Relaxed structures from a DFT study of N on O's site in amorphous In-Ga-Zn oxide (In:Ga:Zn = 1:3:2)

They can include metastable forms and reference structures, such as a clean host or a free molecule. Learned potentials proposed many of the starting structures, and made any amorphous part.

A periodic cell (Ga36In12NO95Zn24, charge +1), relaxed in r2SCAN:
168
Lattice="12.8171 0 0 0 12.8171 0 0 0 12.8171" pbc="T T T"
O 2.785 3.348 0.003
Ga 3.248 10.198 0.118
O 9.546 11.677 0.073
O 12.444 10.741 0.448
O 2.887 11.994 0.393
O 4.895 9.395 0.51
Ga 12.752 5.181 0.703
O 11.66 6.695 0.676
Ga 2.838 5.08 0.754
O 6.454 7.066 0.823
O 12.536 3.295 0.932
Zn 4.52 7.518 0.895
Ga 9.73 0.595 0.955
Ga 9.459 9.821 1.02
O 6.002 12.207 0.992
In 0.235 8.84 1.087
Ga 4.304 2.72 1.273
O 2.303 9.464 1.549
Zn 6.175 10.305 1.569
O 8.283 1.348 1.684
Zn 7.731 3.364 1.67
Ga 12.537 12.159 1.691
O 1.383 5.554 1.754
O 4.172 4.494 1.86
O 10.814 9.09 1.996
Zn 2.674 0.096 2.077
Ga 6.627 0.697 2.091
O 8.027 10.018 2.067
O 6.007 2.476 2.311
O 8.897 5.908 2.257
O 10.784 12.634 2.26
Ga 7.207 6.816 2.447
O 0.733 0.687 2.539
O 3.461 1.732 2.591
Ga 0.056 2.407 2.554
O 3.8 7.025 2.569
In 10.853 6.961 2.605
N 8.764 4.543 2.889
O 11.704 5.078 2.889
O 0.317 7.846 2.904
O 4.943 10.405 3.102
O 11.116 2.276 3.245
Ga 3.116 10.138 3.166
O 0.054 11.021 3.216
O 6.291 5.452 3.259
Ga 2.135 7.443 3.251
Ga 10.446 3.965 3.576
Ga 4.402 5.501 3.563
Zn 0.636 5.155 3.696
O 2.67 11.835 3.709
O 6.093 0.347 3.818
O 7.354 8.035 3.823
O 0.941 3.263 3.882
Ga 8.249 9.646 3.92
Ga 10.826 0.569 3.997
In 11.507 9.664 4.038
Ga 5.662 2.176 4.289
O 2.566 8.879 4.333
Ga 7.543 4.701 4.409
O 2.303 5.909 4.362
O 10.464 7.789 4.411
Ga 5.564 11.487 4.439
In 2.734 2.474 4.457
Ga 0.942 12.152 4.516
O 4.433 3.696 4.583
O 9.705 10.549 4.614
O 7.26 2.944 4.913
O 7.183 10.783 4.898
O 9.347 0.691 5.037
O 12.137 0.094 5.164
O 4.744 6.349 5.266
O 1.822 0.92 5.442
O 10.146 4.107 5.391
Zn 6.394 7.361 5.416
O 0.049 5.827 5.706
O 4.715 1.381 5.878
O 7.53 5.744 5.892
Zn 11.627 7.391 5.867
Zn 1.624 9.248 5.948
O 12.427 9.175 5.88
O 4.717 11.211 6.029
In 8.966 2.413 6.135
In 8.619 11.836 6.063
Ga 1.86 6.055 6.163
O 1.402 11.177 6.166
In 3.175 12.474 6.402
In 4.71 4.842 6.619
Zn 12.814 1.154 6.732
In 11.7 4.531 6.833
O 2.589 4.481 6.878
O 2.184 7.654 6.999
O 6.548 8.39 7.033
Zn 8.939 5.656 7.121
O 7.687 1.027 7.195
Zn 5.724 10.107 7.239
Ga 5.893 1.703 7.251
O 11.399 2.473 7.281
Zn 12.358 10.603 7.258
O 10.681 6.54 7.415
O 5.884 3.525 7.611
O 10.254 11.239 7.622
O 7.463 11.008 7.7
O 9.062 3.647 7.842
O 1.43 1.794 8.039
O 12.618 12.494 8.223
Ga 1.731 3.587 8.315
O 4.637 6.332 8.302
Ga 3.343 7.768 8.432
O 0.18 4.584 8.479
O 3.098 12.303 8.489
O 4.082 9.487 8.57
Ga 8.891 10.311 8.581
In 6.513 7.228 8.67
O 12.291 9.124 8.696
Ga 10.388 2.745 8.842
Ga 11.004 7.836 8.805
O 5.676 1.03 8.93
Zn 7.255 3.963 8.882
O 7.986 5.797 8.912
Ga 1.421 0.185 9.089
Ga 10.916 12.31 9.072
O 9.275 8.634 9.179
O 9.961 1.044 9.332
In 7.748 0.658 9.377
Zn 4.072 0.725 9.789
O 2.802 3.805 9.81
O 2.579 6.863 9.846
Ga 3.399 10.761 9.83
O 8.914 11.576 9.963
Zn 3.968 5.387 10.076
Zn 9.517 5.633 10.11
O 7.688 2.643 10.227
O 11.251 6.642 10.189
O 10.453 3.901 10.316
Zn 12.411 4.789 10.323
Zn 0.326 9.806 10.286
O 1.589 11.314 10.283
O 11.68 11.326 10.437
O 2.319 1.073 10.654
O 6.425 7.707 10.661
O 5.635 4.785 10.837
O 4.605 11.916 10.845
O 0.192 2.843 10.974
Zn 8.358 8.472 11.015
Ga 2.046 2.868 11.212
O 3.455 9.494 11.232
O 7.18 0.215 11.442
Zn 6.194 3.022 11.501
Ga 1.753 7.042 11.458
Zn 5.462 9.174 11.451
Zn 9.074 3.021 11.589
Ga 8.091 11.487 11.608
O 8.896 6.68 11.662
O 0.701 5.484 11.798
O 0.661 8.506 11.818
Zn 10.81 7.345 11.945
O 7.334 9.901 11.91
Zn 1.526 12.509 11.927
In 6.958 5.918 11.99
Ga 11.101 10.904 12.03
Ga 5.446 0.037 12.176
O 10.13 9.254 12.162
Ga 12.13 2.076 12.364
O 5.062 1.835 12.537
O 10.295 1.811 12.512
O 3.252 6.539 12.508
O 7.665 3.95 12.652
O 12.742 0.399 12.79

A periodic cell (Ga36In12NO95Zn24, charge +1), relaxed in HSE06:
168
Lattice="12.8171 0 0 0 12.8171 0 0 0 12.8171" pbc="T T T"
Ga 3.271 10.209 0.115
O 9.548 11.678 0.07
O 2.868 11.987 0.381
O 4.905 9.389 0.507
O 12.43 10.749 0.463
Ga 12.751 5.162 0.687
O 11.604 6.613 0.669
Ga 2.835 5.072 0.762
O 6.452 7.046 0.837
O 12.514 3.285 0.934
Zn 4.519 7.517 0.911
Ga 9.718 0.596 0.955
Ga 9.473 9.812 1.023
O 6.002 12.223 0.985
In 0.275 8.882 1.096
Ga 4.309 2.719 1.264
O 2.327 9.477 1.544
Zn 6.174 10.324 1.563
O 8.274 1.343 1.685
Zn 7.733 3.368 1.674
Ga 12.515 12.167 1.701
O 1.37 5.502 1.752
O 4.163 4.48 1.866
O 10.825 9.076 1.992
O 8.032 10.001 2.049
Zn 2.648 0.086 2.06
Ga 6.614 0.711 2.088
O 6.004 2.481 2.319
O 8.899 5.902 2.3
O 10.77 12.65 2.268
O 0.716 0.694 2.521
Ga 7.21 6.803 2.457
O 3.454 1.717 2.552
Ga 0.037 2.409 2.553
In 10.879 6.947 2.593
O 3.797 6.999 2.578
N 8.771 4.555 2.894
O 11.703 5.075 2.935
O 0.348 7.831 2.853
O 4.942 10.421 3.098
Ga 3.123 10.138 3.163
O 0.025 11.027 3.228
O 11.108 2.284 3.257
O 6.296 5.436 3.26
Ga 2.147 7.437 3.264
Ga 10.44 3.97 3.596
Ga 4.412 5.477 3.561
Zn 0.651 5.134 3.694
O 2.646 11.824 3.686
O 6.07 0.356 3.806
O 7.342 8.036 3.817
O 0.948 3.243 3.872
Ga 8.227 9.646 3.901
Ga 10.831 0.584 4.007
In 11.493 9.657 4.034
Ga 5.667 2.17 4.312
O 2.567 8.883 4.325
In 2.731 2.437 4.4
Ga 7.549 4.689 4.407
O 2.288 5.92 4.38
O 10.502 7.778 4.387
Ga 5.561 11.499 4.434
Ga 0.945 12.142 4.526
O 4.412 3.659 4.585
O 9.693 10.514 4.614
O 7.266 2.939 4.921
O 7.19 10.816 4.856
O 9.369 0.681 5.073
O 12.157 0.122 5.157
O 4.756 6.3 5.265
O 1.861 0.905 5.428
O 10.146 4.081 5.409
Zn 6.397 7.338 5.419
O 0.043 5.814 5.728
O 4.752 1.358 5.9
O 7.567 5.752 5.864
Zn 11.635 7.388 5.864
Zn 1.626 9.249 5.943
O 12.428 9.18 5.864
O 4.712 11.205 6.016
In 8.638 11.81 6.042
In 8.957 2.408 6.147
Ga 1.844 6.058 6.176
O 1.41 11.181 6.169
In 3.186 12.47 6.406
In 4.675 4.823 6.628
Zn 12.808 1.158 6.743
In 11.694 4.532 6.842
O 2.58 4.501 6.903
O 2.183 7.654 7.005
O 6.506 8.359 7.045
Zn 8.944 5.665 7.117
O 7.697 1.045 7.231
Zn 5.723 10.093 7.224
Ga 5.906 1.708 7.273
O 11.41 2.49 7.303
Zn 12.354 10.595 7.261
O 10.686 6.548 7.418
O 5.883 3.536 7.599
O 7.496 10.965 7.637
O 10.274 11.247 7.624
O 9.073 3.646 7.842
O 1.434 1.8 8.029
O 12.624 12.503 8.238
Ga 1.719 3.588 8.318
O 4.616 6.328 8.306
Ga 3.333 7.772 8.441
O 0.171 4.58 8.481
O 3.103 12.315 8.483
O 4.065 9.492 8.574
Ga 8.908 10.324 8.568
In 6.486 7.205 8.675
O 12.303 9.116 8.693
Ga 11.009 7.842 8.808
Ga 10.391 2.75 8.851
Zn 7.273 3.961 8.858
O 7.98 5.805 8.895
O 5.692 1.064 8.96
Ga 1.429 0.195 9.081
Ga 10.924 12.318 9.075
O 9.295 8.656 9.176
O 9.977 1.051 9.346
In 7.764 0.696 9.397
Zn 4.072 0.726 9.784
O 2.787 3.806 9.811
Ga 3.401 10.771 9.832
O 2.582 6.886 9.868
O 8.892 11.597 9.935
Zn 3.956 5.386 10.077
Zn 9.511 5.647 10.099
O 7.701 2.667 10.233
O 11.241 6.655 10.191
O 10.448 3.912 10.314
Zn 12.403 4.797 10.322
Zn 0.329 9.808 10.285
O 1.592 11.317 10.269
O 11.659 11.308 10.436
O 2.304 1.079 10.643
O 6.423 7.71 10.649
O 4.606 11.936 10.849
O 5.625 4.812 10.863
O 0.187 2.848 10.993
Zn 8.353 8.475 10.992
Ga 2.037 2.871 11.212
O 3.473 9.516 11.233
O 7.199 0.22 11.443
Zn 5.471 9.184 11.444
Zn 6.204 3.053 11.503
Ga 1.75 7.042 11.476
Zn 9.083 3.045 11.603
O 8.877 6.685 11.648
Ga 8.105 11.491 11.593
O 0.696 5.491 11.795
O 0.666 8.51 11.841
O 7.337 9.915 11.875
Zn 1.519 12.512 11.916
In 6.955 5.931 11.997
Zn 10.791 7.337 11.957
Ga 11.1 10.905 12.037
Ga 5.469 0.056 12.166
O 10.13 9.258 12.169
Ga 12.12 2.068 12.368
O 5.08 1.847 12.533
O 10.288 1.81 12.52
O 3.233 6.543 12.536
O 7.672 3.972 12.658
O 12.724 0.389 12.781
O 2.796 3.353 12.806

A periodic cell (Ga36In12NO95Zn24, net moment 1 μB), relaxed in r2SCAN:
168
Lattice="12.8171 0 0 0 12.8171 0 0 0 12.8171" pbc="T T T"
O 12.76 0.435 0.014
Ga 3.273 10.238 0.118
O 12.503 10.758 0.415
O 2.904 12.028 0.388
O 4.914 9.439 0.506
Ga 0 5.132 0.653
Ga 2.882 5.074 0.737
O 11.689 6.585 0.663
O 6.341 7.071 0.748
Ga 9.735 0.565 0.907
Zn 4.462 7.57 0.865
O 12.565 3.271 0.962
O 5.973 12.194 0.978
In 0.29 8.871 1.128
Ga 4.316 2.703 1.24
Ga 9.362 9.031 1.196
O 8.274 1.298 1.635
Zn 7.757 3.309 1.594
O 2.349 9.501 1.562
Zn 6.231 10.305 1.565
O 1.419 5.453 1.746
O 8.997 7.26 1.706
Ga 12.532 12.146 1.692
O 4.28 4.502 1.771
O 11.03 9.108 2.012
O 8.108 10.084 2.02
Zn 2.693 0.097 2.091
Ga 6.626 0.675 2.064
O 6.017 2.462 2.267
Ga 7.267 7.044 2.33
O 10.799 12.659 2.25
O 0.763 0.645 2.574
O 3.463 1.753 2.583
Ga 0.13 2.38 2.571
O 3.82 7.002 2.556
In 10.961 6.965 2.621
O 0.424 7.77 2.89
N 8.792 4.141 2.966
O 11.698 5.066 2.964
O 6.469 5.549 3.098
O 4.977 10.434 3.101
Ga 3.153 10.154 3.175
O 0.075 11.007 3.225
Ga 2.21 7.437 3.332
O 11.244 2.238 3.351
Ga 4.568 5.498 3.447
Ga 10.512 3.891 3.643
Zn 0.679 5.16 3.666
O 2.703 11.844 3.734
O 6.077 0.377 3.8
O 7.242 8.181 3.802
O 1.01 3.274 3.876
Ga 8.208 9.753 3.887
Ga 10.836 0.533 4.007
In 11.485 9.691 4.064
Ga 5.667 2.201 4.233
Ga 7.59 4.736 4.331
O 2.303 5.918 4.416
O 10.493 7.783 4.425
O 2.631 8.904 4.369
Ga 5.542 11.533 4.448
In 2.775 2.469 4.491
O 4.47 3.729 4.499
Ga 0.945 12.153 4.511
O 9.69 10.573 4.633
O 7.202 3.004 4.944
O 7.181 10.883 4.898
O 9.347 0.706 5.034
O 12.114 0.016 5.202
O 4.85 6.316 5.16
O 1.797 0.921 5.438
O 10.15 4.108 5.444
Zn 6.437 7.404 5.385
O 0.023 5.805 5.73
O 4.658 1.429 5.834
O 7.619 5.807 5.784
Zn 11.625 7.381 5.89
O 12.422 9.176 5.895
Zn 1.61 9.248 5.951
O 4.714 11.258 6.048
In 8.913 2.422 6.11
In 8.62 11.862 6.095
Ga 1.814 6.019 6.194
O 1.392 11.176 6.175
In 3.131 12.472 6.417
In 4.696 4.845 6.539
Zn 12.755 1.085 6.769
O 2.589 4.427 6.849
In 11.703 4.507 6.869
O 2.164 7.633 6.996
O 6.516 8.402 7.026
Zn 8.952 5.618 7.074
O 7.637 1.012 7.16
Ga 5.85 1.717 7.214
Zn 5.689 10.115 7.247
O 11.403 2.45 7.308
Zn 12.312 10.583 7.294
O 10.683 6.511 7.439
O 5.845 3.536 7.581
O 10.229 11.194 7.637
O 7.428 11.007 7.706
O 9.02 3.597 7.842
O 1.4 1.737 8.04
O 4.613 6.318 8.235
Ga 1.737 3.527 8.296
O 12.548 12.444 8.313
Ga 3.328 7.758 8.419
O 0.223 4.574 8.473
O 3.048 12.273 8.499
In 6.491 7.208 8.64
O 4.046 9.48 8.564
Ga 8.846 10.264 8.567
O 12.29 9.086 8.716
Ga 10.345 2.68 8.83
O 7.957 5.772 8.826
Ga 10.998 7.809 8.83
O 5.622 1.027 8.885
Zn 7.203 3.948 8.879
Ga 1.373 0.144 9.122
O 9.254 8.594 9.168
Ga 10.836 12.202 9.192
In 7.696 0.608 9.347
O 9.92 0.991 9.342
Zn 4.031 0.716 9.774
O 2.814 3.749 9.785
O 2.593 6.841 9.837
Ga 3.355 10.743 9.836
O 8.888 11.542 9.93
Zn 3.961 5.348 10.008
Zn 9.489 5.585 10.018
O 7.664 2.604 10.198
O 11.236 6.59 10.196
O 10.438 3.872 10.271
Zn 12.4 4.769 10.304
O 1.546 11.294 10.312
Zn 0.251 9.794 10.357
O 11.563 11.162 10.544
O 6.367 7.665 10.627
O 2.284 1.056 10.661
O 5.636 4.741 10.752
O 4.556 11.909 10.825
O 0.18 2.848 10.986
Zn 8.329 8.435 10.998
Ga 2.034 2.856 11.208
O 3.444 9.485 11.245
O 7.128 0.164 11.389
Ga 1.754 7.036 11.447
Zn 5.451 9.165 11.431
Zn 6.175 2.985 11.465
Zn 9.059 3.002 11.549
O 8.835 6.602 11.556
Ga 8.107 11.47 11.62
O 0.747 5.446 11.753
O 7.292 9.888 11.795
O 0.679 8.488 11.851
In 6.894 5.9 11.968
Zn 10.723 7.177 11.988
Zn 1.487 12.485 11.951
Ga 5.421 0.005 12.155
Ga 10.983 10.766 12.189
O 10.047 9.107 12.261
Ga 12.12 2.087 12.385
O 5.049 1.808 12.506
O 3.243 6.548 12.501
O 10.292 1.89 12.551
O 7.632 3.93 12.611
O 9.551 11.809 12.748
O 2.807 3.342 12.8

A periodic cell (Ga36In12NO95Zn24, net moment 1 μB), relaxed in HSE06:
168
Lattice="12.8171 0 0 0 12.8171 0 0 0 12.8171" pbc="T T T"
O 12.758 0.435 0.015
Ga 3.298 10.248 0.115
O 12.482 10.774 0.424
O 2.89 12.021 0.374
O 4.926 9.433 0.502
Ga 0.003 5.105 0.644
Ga 2.884 5.071 0.742
O 11.61 6.467 0.654
O 6.346 7.06 0.76
Ga 9.719 0.565 0.905
Zn 4.468 7.569 0.885
O 12.554 3.255 0.973
O 5.968 12.206 0.967
In 0.326 8.929 1.142
Ga 4.319 2.701 1.228
Ga 9.376 9.016 1.207
O 8.259 1.288 1.632
Zn 7.746 3.3 1.592
O 2.374 9.514 1.557
Zn 6.232 10.322 1.559
O 1.413 5.406 1.744
O 9.006 7.261 1.728
Ga 12.51 12.157 1.699
O 4.279 4.491 1.771
O 11.052 9.09 2.003
O 8.115 10.069 2.011
Zn 2.67 0.082 2.075
Ga 6.609 0.684 2.06
O 6.009 2.463 2.277
Ga 7.277 7.041 2.335
O 10.784 12.677 2.256
O 3.446 1.741 2.536
O 0.748 0.641 2.573
Ga 0.12 2.374 2.577
O 3.821 6.974 2.567
In 10.994 6.955 2.601
O 0.454 7.753 2.829
N 8.805 4.125 2.97
O 11.704 5.072 3.02
O 6.489 5.536 3.093
O 4.979 10.441 3.1
Ga 3.164 10.148 3.175
O 0.047 11.011 3.231
Ga 2.219 7.425 3.336
O 11.243 2.242 3.364
Ga 4.593 5.473 3.439
Ga 10.521 3.894 3.665
Zn 0.7 5.134 3.667
O 2.686 11.829 3.711
O 6.051 0.382 3.786
O 7.227 8.185 3.798
O 1.021 3.25 3.873
Ga 8.194 9.752 3.875
Ga 10.842 0.546 4.016
In 11.473 9.682 4.06
Ga 5.678 2.194 4.258
Ga 7.601 4.723 4.33
In 2.78 2.426 4.433
O 2.281 5.934 4.442
O 10.53 7.774 4.395
O 2.625 8.9 4.357
Ga 5.542 11.54 4.444
O 4.452 3.693 4.498
Ga 0.948 12.147 4.512
O 9.682 10.538 4.639
O 7.194 10.923 4.853
O 7.21 3 4.954
O 9.369 0.697 5.07
O 12.133 0.04 5.198
O 4.874 6.258 5.155
O 1.843 0.904 5.421
Zn 6.444 7.379 5.384
O 10.152 4.08 5.462
O 7.671 5.824 5.746
O 0.014 5.798 5.762
O 4.696 1.406 5.851
Zn 11.624 7.378 5.884
Zn 1.609 9.248 5.943
O 12.42 9.18 5.883
O 4.71 11.245 6.034
In 8.908 2.416 6.123
In 8.636 11.84 6.079
Ga 1.794 6.029 6.214
O 1.4 11.178 6.171
In 3.14 12.459 6.417
In 4.655 4.825 6.546
Zn 12.739 1.087 6.785
O 2.576 4.455 6.88
In 11.694 4.51 6.881
O 2.159 7.641 7.008
O 6.469 8.362 7.035
Zn 8.953 5.627 7.074
O 7.648 1.023 7.192
Ga 5.862 1.721 7.232
Zn 5.687 10.095 7.234
O 11.408 2.467 7.332
Zn 12.303 10.572 7.296
O 10.683 6.521 7.444
O 5.843 3.547 7.567
O 7.46 10.952 7.638
O 10.246 11.205 7.64
O 9.027 3.597 7.842
O 1.398 1.743 8.028
O 4.588 6.314 8.24
Ga 1.721 3.529 8.299
O 12.552 12.452 8.326
Ga 3.315 7.763 8.432
O 0.209 4.567 8.48
O 3.052 12.284 8.491
In 6.46 7.184 8.647
O 4.032 9.486 8.57
Ga 8.863 10.275 8.555
O 12.297 9.083 8.717
Ga 10.346 2.689 8.842
O 7.947 5.779 8.813
Ga 11.001 7.816 8.833
O 5.638 1.061 8.912
Zn 7.217 3.946 8.855
Ga 1.379 0.154 9.112
O 9.273 8.616 9.167
Ga 10.841 12.213 9.193
In 7.713 0.655 9.366
O 9.934 1.001 9.358
Zn 4.031 0.717 9.765
O 2.797 3.75 9.784
Ga 3.355 10.754 9.838
O 2.594 6.865 9.863
O 8.863 11.569 9.898
Zn 3.944 5.348 10.01
Zn 9.483 5.602 10.011
O 7.678 2.633 10.205
O 11.225 6.603 10.197
O 10.431 3.886 10.272
Zn 12.395 4.781 10.308
O 1.549 11.299 10.298
Zn 0.249 9.801 10.359
O 11.538 11.152 10.544
O 2.27 1.065 10.647
O 6.367 7.67 10.616
O 5.622 4.771 10.779
O 4.554 11.929 10.826
O 0.175 2.857 11.011
Zn 8.326 8.44 10.979
Ga 2.025 2.86 11.208
O 3.457 9.507 11.246
O 7.139 0.175 11.385
Zn 5.459 9.175 11.422
Zn 6.185 3.018 11.467
O 8.816 6.609 11.545
Ga 1.75 7.043 11.469
Zn 9.07 3.033 11.568
Ga 8.113 11.48 11.597
O 0.745 5.457 11.756
O 7.295 9.905 11.758
O 0.675 8.493 11.877
Zn 1.485 12.493 11.939
In 6.891 5.915 11.973
Zn 10.706 7.168 11.995
Ga 5.437 0.023 12.143
Ga 10.972 10.76 12.192
O 10.044 9.105 12.273
Ga 12.113 2.08 12.395
O 5.066 1.821 12.501
O 3.226 6.558 12.531
O 10.288 1.887 12.558
O 7.639 3.955 12.617
O 9.547 11.815 12.734
O 2.819 3.352 12.783

A periodic cell (Ga36In12NO95Zn24, charge -1), relaxed in r2SCAN:
168
Lattice="12.8171 0 0 0 12.8171 0 0 0 12.8171" pbc="T T T"
O 12.766 0.393 0.022
O 2.797 3.315 0.012
Ga 3.276 10.242 0.161
O 12.499 10.715 0.445
O 2.934 12.041 0.423
O 4.926 9.451 0.551
Ga 2.814 5.049 0.748
O 11.516 6.527 0.713
O 6.179 6.985 0.689
Ga 12.711 5.13 0.803
Zn 4.349 7.574 0.834
Ga 9.754 0.602 0.909
O 12.629 3.227 0.978
O 6.048 12.272 0.984
Ga 9.324 9.114 1.136
In 0.2 8.777 1.164
Ga 4.34 2.725 1.277
O 8.744 7.394 1.497
O 2.337 9.509 1.589
Zn 6.229 10.382 1.583
O 8.351 1.424 1.663
Zn 7.904 3.507 1.674
Ga 12.528 12.106 1.715
O 4.191 4.508 1.825
O 1.394 5.553 1.752
Ga 6.694 0.788 2.045
O 10.961 9.007 1.965
O 8.114 10.185 2.016
Zn 2.696 0.097 2.135
O 10.795 12.654 2.246
O 6.073 2.566 2.252
Ga 7.099 7.059 2.269
In 10.378 6.564 2.535
O 0.76 0.62 2.592
O 3.536 1.722 2.622
Ga 0.152 2.371 2.61
O 3.838 7.054 2.585
N 8.986 4.647 2.847
O 11.786 4.996 2.895
O 0.465 7.878 2.996
O 6.411 5.564 3.12
O 4.96 10.554 3.095
Ga 3.156 10.166 3.198
O 11.248 2.225 3.347
O 0.007 10.981 3.255
Ga 2.231 7.484 3.364
Ga 4.525 5.516 3.486
Ga 10.497 3.878 3.608
Zn 0.695 5.175 3.688
O 7.178 8.202 3.748
O 6.151 0.459 3.785
O 2.655 11.835 3.786
O 1.091 3.267 3.869
Ga 8.201 9.743 3.851
Ga 10.845 0.526 4.001
In 11.502 9.456 3.961
Ga 5.719 2.286 4.211
Ga 7.718 4.82 4.241
O 10.442 7.581 4.315
O 2.326 5.935 4.423
O 2.719 8.922 4.435
Ga 5.583 11.631 4.437
In 2.823 2.419 4.543
O 4.475 3.756 4.522
Ga 0.886 12.111 4.525
O 9.723 10.417 4.649
O 7.274 3.08 4.866
O 7.202 10.912 4.854
O 9.352 0.677 5.028
O 12.103 0.035 5.224
O 4.822 6.351 5.202
O 10.198 4.053 5.438
Zn 6.441 7.399 5.359
O 1.784 0.888 5.486
O 0.052 5.736 5.73
O 4.67 1.452 5.792
O 7.628 5.823 5.763
Zn 11.583 7.253 5.784
O 12.376 9.06 5.861
Zn 1.552 9.175 5.929
O 4.765 11.319 6.048
In 8.698 11.797 6.049
In 8.889 2.423 6.078
Ga 1.836 5.995 6.204
O 1.318 11.111 6.194
In 3.083 12.382 6.419
In 4.727 4.853 6.548
Zn 12.795 1.089 6.789
O 2.617 4.419 6.877
In 11.719 4.471 6.888
O 2.142 7.607 7.019
O 6.512 8.401 7.009
O 7.629 1.03 7.148
Zn 8.947 5.598 7.057
Ga 5.838 1.706 7.196
Zn 5.729 10.124 7.195
Zn 12.3 10.531 7.241
O 11.445 2.434 7.351
O 10.691 6.479 7.42
O 5.859 3.526 7.578
O 10.281 11.185 7.631
O 7.485 10.989 7.652
O 9.028 3.587 7.829
O 1.446 1.747 8.074
Ga 1.756 3.538 8.328
O 4.604 6.325 8.271
O 12.577 12.467 8.327
Ga 3.302 7.75 8.445
O 0.237 4.577 8.503
O 3.042 12.243 8.508
In 6.489 7.216 8.63
O 4.026 9.47 8.578
Ga 8.883 10.262 8.554
O 12.308 9.09 8.704
Ga 10.341 2.672 8.828
O 7.954 5.772 8.81
Ga 11.027 7.796 8.786
O 5.622 1.008 8.866
Zn 7.201 3.948 8.89
Ga 1.386 0.148 9.149
O 9.282 8.587 9.135
Ga 10.874 12.213 9.179
In 7.705 0.622 9.329
O 9.92 0.979 9.334
Zn 4.045 0.69 9.767
O 2.821 3.761 9.827
O 2.549 6.831 9.858
Ga 3.36 10.719 9.867
O 8.885 11.533 9.915
Zn 9.51 5.599 9.988
Zn 3.962 5.366 10.052
O 7.682 2.608 10.206
O 11.258 6.602 10.172
O 10.446 3.877 10.259
Zn 12.399 4.733 10.339
O 1.557 11.275 10.345
Zn 0.246 9.784 10.365
O 11.582 11.181 10.541
O 6.394 7.701 10.61
O 2.313 1.034 10.681
O 5.662 4.745 10.734
O 4.565 11.905 10.847
O 0.201 2.803 10.982
Zn 8.358 8.456 10.975
Ga 2.05 2.832 11.228
O 3.457 9.479 11.29
O 7.13 0.168 11.365
Zn 6.214 3.007 11.504
O 8.858 6.619 11.511
Ga 1.673 6.978 11.463
Zn 5.477 9.159 11.486
Zn 9.083 3.028 11.562
Ga 8.119 11.482 11.613
O 0.647 5.427 11.841
O 7.321 9.893 11.835
In 6.93 5.915 11.939
O 0.602 8.439 11.869
Zn 10.765 7.216 11.954
Zn 1.512 12.466 11.978
Ga 5.432 0.031 12.164
O 10.056 9.149 12.207
Ga 11.005 10.796 12.189
Ga 12.162 2.064 12.403
O 5.065 1.834 12.522
O 10.33 1.902 12.536
O 3.189 6.503 12.481
O 7.672 3.96 12.615
O 9.564 11.848 12.734
